Relaxed structures from a DFT study of gaseous Ga(CH2tBu)Cl2; name: dichloro(neopentyl)gallium

They can include metastable forms and fragments. An ion may have rearranged or come apart. Learned potentials proposed many of the starting structures.

The neutral form of Ga(CH2tBu)Cl2 (5 C, 2 Cl, 1 Ga and 11 H atoms, singlet), relaxed in ωB97X-D3(BJ):
19
pbc="F F F"
Ga -2.095 0.069 1.412
C 1.43 -1.039 -0.846
C 0.389 -0.075 -0.252
C 1.098 0.932 0.665
C -0.321 0.669 -1.392
C -0.634 -0.894 0.556
H 1.958 -1.591 -0.051
H 0.953 -1.776 -1.512
H 2.183 -0.489 -1.434
H 1.598 0.418 1.503
H 0.39 1.666 1.084
H 1.866 1.494 0.11
H -0.854 -0.036 -2.051
H -1.05 1.4 -1.006
H 0.404 1.223 -2.01
H -0.136 -1.457 1.365
H -1.118 -1.656 -0.079
Cl -2.484 2.171 1.44
Cl -3.577 -1.029 2.498

The cation of Ga(CH2tBu)Cl2 (5 C, 2 Cl, 1 Ga and 11 H atoms, charge +1, doublet), relaxed in ωB97X-D3(BJ):
19
pbc="F F F"
Ga 2.299 0.044 0.617
C -0.259 0.183 1.354
C -0.369 -0.016 -0.173
C -1.526 0.9 -0.705
C -0.649 -1.48 -0.52
C 0.829 0.528 -0.904
H -1.194 -0.117 1.849
H -0.042 1.224 1.638
H 0.496 -0.498 1.819
H -1.618 0.832 -1.799
H -2.46 0.527 -0.254
H -1.385 1.951 -0.415
H -1.583 -1.807 -0.039
H -0.761 -1.613 -1.606
H 0.156 -2.147 -0.173
H 1.023 1.611 -0.855
H 1.146 0.044 -1.839
Cl 2.996 1.772 1.533
Cl 2.902 -1.938 0.471

The anion of Ga(CH2tBu)Cl2 (5 C, 2 Cl, 1 Ga and 11 H atoms, charge -1, doublet), relaxed in ωB97X-D3(BJ):
19
pbc="F F F"
Ga -0.669 0.259 2.506
C 0.594 -1.599 -0.18
C 0.15 -0.148 -0.423
C 1.337 0.793 -0.167
C -0.288 -0.008 -1.893
C -1.019 0.205 0.511
H 0.917 -1.736 0.865
H 1.432 -1.878 -0.844
H -0.238 -2.3 -0.366
H 1.037 1.846 -0.289
H 2.168 0.583 -0.864
H 1.712 0.685 0.863
H -0.598 1.029 -2.109
H -1.146 -0.667 -2.11
H 0.531 -0.271 -2.587
H -1.857 -0.499 0.358
H -1.402 1.215 0.274
Cl 0.081 2.366 2.994
Cl -2.74 0.125 3.46

The neutral form of Ga(CH2tBu)Cl (5 C, 1 Cl, 1 Ga and 11 H atoms, doublet), relaxed in ωB97X-D3(BJ):
18
pbc="F F F"
Ga -1.026 -0.028 2.509
C -0.926 -1.11 -0.68
C 0.125 -0.066 -0.276
C 0.505 0.775 -1.508
C 1.377 -0.777 0.258
C -0.45 0.859 0.804
H -1.196 -1.754 0.175
H -0.546 -1.764 -1.482
H -1.846 -0.625 -1.045
H 0.922 0.138 -2.305
H -0.375 1.298 -1.915
H 1.261 1.534 -1.249
H 2.14 -0.048 0.577
H 1.133 -1.415 1.125
H 1.826 -1.422 -0.514
H 0.279 1.626 1.12
H -1.35 1.394 0.452
Cl -1.853 1.386 3.953

The cation of Ga(CH2tBu)Cl (5 C, 1 Cl, 1 Ga and 11 H atoms, charge +1, singlet), relaxed in ωB97X-D3(BJ):
18
pbc="F F F"
Ga -0.975 0.395 2.214
C -1.006 -0.981 -0.494
C 0.112 0.052 -0.295
C 0.577 0.608 -1.65
C 1.287 -0.593 0.452
C -0.436 1.222 0.554
H -1.348 -1.416 0.475
H -0.662 -1.835 -1.095
H -1.885 -0.543 -0.992
H 0.973 -0.205 -2.277
H -0.255 1.081 -2.193
H 1.375 1.356 -1.52
H 2.094 0.129 0.651
H 0.971 -1.025 1.431
H 1.712 -1.434 -0.116
H 0.319 1.991 0.784
H -1.318 1.712 0.112
Cl -1.536 -0.514 3.959

The anion of Ga(CH2tBu)Cl (5 C, 1 Cl, 1 Ga and 11 H atoms, charge -1, singlet), relaxed in ωB97X-D3(BJ):
18
pbc="F F F"
Ga 2.482 -1.05 0.887
C -0.835 -0.202 1.366
C -0.245 0.161 -0.007
C -1.386 0.187 -1.043
C 0.378 1.565 0.074
C 0.839 -0.861 -0.389
H -0.05 -0.203 2.14
H -1.28 -1.212 1.341
H -1.623 0.511 1.672
H -1.859 -0.807 -1.122
H -2.17 0.921 -0.775
H -0.996 0.45 -2.041
H -0.374 2.33 0.342
H 1.182 1.591 0.828
H 0.822 1.848 -0.896
H 1.249 -0.628 -1.391
H 0.396 -1.874 -0.477
Cl 3.47 -2.728 -0.508
